Relaxed surfaces of ZrRh3B (Pm-3m)

Miller indices refer to the conventional cell with roughly a = 4.1 Å. A slab's termination, or an adsorbate's site, needn't be the most stable one. Unless it was free, the lattice is the bulk crystal's, which may come from another functional.

A (100) slab (2 B, 6 Rh and 2 Zr atoms), relaxed in RPBE with the first 5 atoms held:
10
Lattice="4.1583 0 0 0 4.1583 0 0 0 21.2375" pbc="T T F"
B 2.079 2.079 6.087
Rh 2.079 0 6.455
Rh 0 2.079 6.455
Zr 0 0 8.329
Rh 2.079 2.079 8.329
B 2.079 2.079 10.41
Rh 2.079 0 10.516
Rh 0 2.079 10.516
Zr 0 0 12.319
Rh 2.079 2.079 12.473

A (100) slab (2 B, 6 Rh and 2 Zr atoms), relaxed in RPBE with the first 5 atoms held:
10
Lattice="4.1583 0 0 0 4.1583 0 0 0 21.2375" pbc="T T F"
Rh 2.079 2.079 6.309
Zr 0 0 6.497
Rh 2.079 0 8.329
Rh 0 2.079 8.329
B 2.079 2.079 8.329
Rh 2.079 2.079 10.425
Zr 0 0 10.563
Rh 2.079 0 12.351
Rh 0 2.079 12.351
B 2.079 2.079 12.7

A (100) slab with H added as an adsorbate (4 B, 1 H, 12 Rh and 4 Zr atoms), relaxed in RPBE with the first 10 atoms held:
21
Lattice="4.1583 4.1583 0 -4.1583 4.1583 0 0 0 21.2375" pbc="T T F"
B -2.079 2.079 6.087
B 2.079 2.079 6.087
Rh 0 2.079 6.455
Rh -2.079 4.158 6.455
Rh 2.079 4.158 6.455
Rh 0 6.238 6.455
Zr 0 0 8.329
Rh -2.079 2.079 8.329
Rh 2.079 2.079 8.329
Zr 0 4.158 8.329
B -2.073 6.236 10.406
B 2.077 6.229 10.401
Rh 0.007 2.072 10.513
Rh 2.078 4.144 10.523
Rh -2.082 4.159 10.513
Rh -0.008 6.231 10.522
Zr -0.022 4.125 12.369
Zr -4.09 4.222 12.419
Rh 2.078 6.228 12.428
Rh -2.036 6.277 12.502
H -2.832 5.465 13.782

A (100) slab with H added as an adsorbate (4 B, 1 H, 12 Rh and 4 Zr atoms), relaxed in RPBE with the first 10 atoms held:
21
Lattice="4.1583 4.1583 0 -4.1583 4.1583 0 0 0 21.2375" pbc="T T F"
B -2.079 2.079 6.087
B 2.079 2.079 6.087
Rh 0 2.079 6.455
Rh -2.079 4.158 6.455
Rh 2.079 4.158 6.455
Rh 0 6.238 6.455
Zr 0 0 8.329
Rh -2.079 2.079 8.329
Rh 2.079 2.079 8.329
Zr 0 4.158 8.329
B -2.071 6.238 10.405
B 2.071 6.238 10.402
Rh -0.004 2.079 10.501
Rh -2.077 4.155 10.528
Rh 2.081 4.162 10.528
Rh 0.009 6.238 10.528
Zr -0.023 0.088 12.396
Zr -0.023 4.07 12.396
Rh -2.051 6.238 12.443
Rh 1.999 6.238 12.489
H -0.884 2.079 13.631

A (100) slab with H added as an adsorbate (4 B, 1 H, 12 Rh and 4 Zr atoms), relaxed in RPBE with the first 10 atoms held:
21
Lattice="4.1583 4.1583 0 -4.1583 4.1583 0 0 0 21.2375" pbc="T T F"
Rh -2.079 2.079 6.309
Rh 2.079 2.079 6.309
Zr 0 0 6.497
Zr 0 4.158 6.497
B -2.079 2.079 8.329
Rh 0 2.079 8.329
B 2.079 2.079 8.329
Rh -2.079 4.158 8.329
Rh 2.079 4.158 8.329
Rh 0 6.238 8.329
Rh -2.079 2.079 10.43
Rh 2.079 2.079 10.43
Zr 0 0 10.497
Zr 0 4.158 10.544
Rh 0 2.054 12.38
Rh -2.104 4.158 12.38
Rh 2.104 4.158 12.38
Rh 0 6.262 12.38
H 0 0 12.679
B -2.079 2.079 12.731
B 2.079 2.079 12.731
